Relaxed structures from a DFT study of CH3NH adsorbed on Ni-terminated δ-Ni2Si(100) (axes b < a < c)

They can include metastable forms and reference structures, such as a clean host or a free molecule. Learned potentials proposed many of the starting structures, and made any amorphous part.

A slab (CH4NNi48Si24), relaxed in rev-vdW-DF2 with the first 32 atoms held:
78
Lattice="10.2355 0 0 -0.551 10.2207 0 0 0 22.5" pbc="T T F"
Ni 0.311 1.679 6
Ni 7.85 4.234 6
Ni 5.154 6.789 6
Ni 2.457 9.344 6
Ni 4.737 0.949 6.646
Ni 2.041 3.504 6.646
Ni 9.58 6.059 6.646
Ni 6.883 8.614 6.646
Si 9.008 0.055 6.872
Si 6.311 2.61 6.872
Si 3.615 5.165 6.872
Si 0.918 7.72 6.872
Si 2.542 1.332 7.232
Si -0.155 3.887 7.232
Si 7.384 6.443 7.232
Si 4.687 8.998 7.232
Ni 8.507 2.226 7.459
Ni 5.81 4.782 7.459
Ni 3.114 7.337 7.459
Ni 0.417 9.892 7.459
Ni 6.777 0.401 8.104
Ni 4.081 2.956 8.104
Ni 1.384 5.511 8.104
Ni 8.923 8.067 8.104
Ni 0.762 2.154 8.508
Ni 8.3 4.709 8.508
Ni 5.604 7.264 8.508
Ni 2.907 9.819 8.508
Ni 9.268 0.329 9.154
Ni 6.571 2.884 9.154
Ni 3.874 5.439 9.154
Ni 1.178 7.994 9.154
Si 4.994 1.225 9.344
Si 2.303 3.775 9.348
Si 9.836 6.331 9.319
Si 7.142 8.886 9.332
Si 8.724 2.472 9.793
Si 6.031 5.015 9.782
Si 3.349 7.567 9.793
Si 0.64 10.129 9.79
Ni 2.767 1.569 9.925
Ni 0.08 4.131 9.911
Ni 7.622 6.692 9.93
Ni 4.918 9.246 9.909
Ni 7.193 0.834 10.534
Ni 4.475 3.374 10.522
Ni 1.797 5.947 10.533
Ni 9.341 8.511 10.557
Ni 0.331 1.715 11.047
Ni 2.488 9.366 11.047
Ni 7.89 4.305 11.07
Ni 5.222 6.833 11.072
Ni 9.554 6.072 11.541
Ni 4.707 0.91 11.572
Ni 2 3.473 11.577
Ni 6.894 8.579 11.559
Si 2.51 1.299 12.25
Ni 8.461 2.209 12.216
Si -0.191 3.892 12.234
Ni 5.734 4.704 12.171
Ni 3.101 7.288 12.216
Si 0.875 7.659 12.223
Si 4.686 8.968 12.227
Ni 0.38 9.859 12.224
Si 8.39 10.219 12.241
Si 6.223 2.513 12.3
Si 3.519 5.069 12.308
Si 7.316 6.37 12.278
Ni 6.744 0.345 12.89
Ni 4.02 2.892 12.9
Ni 1.325 5.484 12.89
Ni 8.922 8.049 12.976
N 7.811 6.751 14.004
H 8.414 6.011 14.377
H 6.18 7.952 14.602
C 6.856 7.205 15.039
H 6.259 6.361 15.417
H 7.398 7.674 15.873

A slab (CH4NNi48Si24), relaxed in rev-vdW-DF2 with the first 32 atoms held:
78
Lattice="10.2355 0 0 -0.551 10.2207 0 0 0 22.5" pbc="T T F"
Ni 0.311 1.679 6
Ni 7.85 4.234 6
Ni 5.154 6.789 6
Ni 2.457 9.344 6
Ni 4.737 0.949 6.646
Ni 2.041 3.504 6.646
Ni 9.58 6.059 6.646
Ni 6.883 8.614 6.646
Si 9.008 0.055 6.872
Si 6.311 2.61 6.872
Si 3.615 5.165 6.872
Si 0.918 7.72 6.872
Si 2.542 1.332 7.232
Si -0.155 3.887 7.232
Si 7.384 6.443 7.232
Si 4.687 8.998 7.232
Ni 8.507 2.226 7.459
Ni 5.81 4.782 7.459
Ni 3.114 7.337 7.459
Ni 0.417 9.892 7.459
Ni 6.777 0.401 8.104
Ni 4.081 2.956 8.104
Ni 1.384 5.511 8.104
Ni 8.923 8.067 8.104
Ni 0.762 2.154 8.508
Ni 8.3 4.709 8.508
Ni 5.604 7.264 8.508
Ni 2.907 9.819 8.508
Ni 9.268 0.329 9.154
Ni 6.571 2.884 9.154
Ni 3.874 5.439 9.154
Ni 1.178 7.994 9.154
Si 4.991 1.225 9.358
Si 2.303 3.772 9.366
Si 9.84 6.336 9.351
Si 7.146 8.889 9.353
Si 8.738 2.46 9.789
Si 6.041 5.027 9.787
Si 3.333 7.579 9.789
Si 0.641 10.129 9.791
Ni 0.079 4.136 9.925
Ni 7.622 6.694 9.929
Ni 4.922 9.245 9.923
Ni 2.771 1.575 9.959
Ni 7.175 0.845 10.535
Ni 4.498 3.398 10.521
Ni 1.808 5.93 10.536
Ni 9.364 8.533 10.568
Ni 0.381 1.721 11.017
Ni 7.883 4.248 11.045
Ni 5.164 6.827 11.044
Ni 2.498 9.417 11.008
Ni 4.716 0.937 11.605
Ni 2.023 3.477 11.618
Ni 9.538 6.008 11.577
Ni 6.831 8.573 11.579
Ni 8.509 2.165 12.197
Ni 5.783 4.759 12.195
Ni 3.049 7.338 12.201
Si 2.578 1.369 12.341
Si 6.288 2.545 12.301
Si -0.166 3.852 12.258
Si 3.545 5.139 12.303
Si 7.35 6.409 12.258
Si 0.808 7.619 12.255
Si 4.646 8.991 12.261
Ni 0.355 9.824 12.274
Si 8.364 10.162 12.253
Ni 6.743 0.353 12.905
Ni 4.114 2.993 12.88
Ni 1.332 5.477 12.908
Ni 8.841 7.982 12.919
N 1.9 0.489 13.779
H 2.023 10.028 14.146
H 0.441 1.859 14.439
C 1.158 1.146 14.869
H 0.596 0.396 15.445
H 1.843 1.69 15.539

A slab (CH4NNi48Si24), relaxed in rev-vdW-DF2 with the first 32 atoms held:
78
Lattice="10.2355 0 0 -0.551 10.2207 0 0 0 22.5" pbc="T T F"
Ni 0.311 1.679 6
Ni 7.85 4.234 6
Ni 5.154 6.789 6
Ni 2.457 9.344 6
Ni 4.737 0.949 6.646
Ni 2.041 3.504 6.646
Ni 9.58 6.059 6.646
Ni 6.883 8.614 6.646
Si 9.008 0.055 6.872
Si 6.311 2.61 6.872
Si 3.615 5.165 6.872
Si 0.918 7.72 6.872
Si 2.542 1.332 7.232
Si -0.155 3.887 7.232
Si 7.384 6.443 7.232
Si 4.687 8.998 7.232
Ni 8.507 2.226 7.459
Ni 5.81 4.782 7.459
Ni 3.114 7.337 7.459
Ni 0.417 9.892 7.459
Ni 6.777 0.401 8.104
Ni 4.081 2.956 8.104
Ni 1.384 5.511 8.104
Ni 8.923 8.067 8.104
Ni 0.762 2.154 8.508
Ni 8.3 4.709 8.508
Ni 5.604 7.264 8.508
Ni 2.907 9.819 8.508
Ni 9.268 0.329 9.154
Ni 6.571 2.884 9.154
Ni 3.874 5.439 9.154
Ni 1.178 7.994 9.154
Si 9.825 6.318 9.2
Si 4.999 1.225 9.357
Si 2.309 3.771 9.38
Si 7.135 8.896 9.381
Si 8.731 2.452 9.802
Si 6.023 5.017 9.802
Si 3.351 7.574 9.778
Si 0.641 10.142 9.778
Ni 2.781 1.582 9.939
Ni 0.081 4.123 9.895
Ni 7.606 6.691 9.895
Ni 4.924 9.25 9.939
Ni 7.194 0.829 10.544
Ni 4.486 3.396 10.544
Ni 1.847 5.901 10.569
Ni 9.287 8.549 10.568
Ni 0.386 1.743 11.025
Ni 5.213 6.866 11.026
Ni 2.527 9.419 11.036
Ni 7.835 4.218 11.1
Ni 9.54 6.018 11.36
Ni 4.744 0.956 11.591
Ni 1.973 3.535 11.642
Ni 6.917 8.548 11.642
Si 0.938 7.741 11.795
Ni 8.522 2.118 12.23
Si 10.015 3.885 12.216
Ni 5.701 4.791 12.23
Si 7.385 6.376 12.216
Ni 3.124 7.322 12.216
Ni 0.401 9.902 12.214
Si 2.543 1.348 12.27
Si 6.28 2.577 12.294
Si 4.703 9.001 12.27
Si 3.427 5.103 12.418
Si 8.404 10.084 12.42
Ni 6.758 0.373 12.915
Ni 4.053 2.936 12.915
Ni 1.086 5.695 12.979
Ni 9.122 7.781 12.978
N -0.075 6.675 14.265
H 9.523 6.006 14.705
H 1.326 8.149 14.855
C 0.639 7.427 15.319
H 1.23 6.749 15.958
H -0.067 7.984 15.956
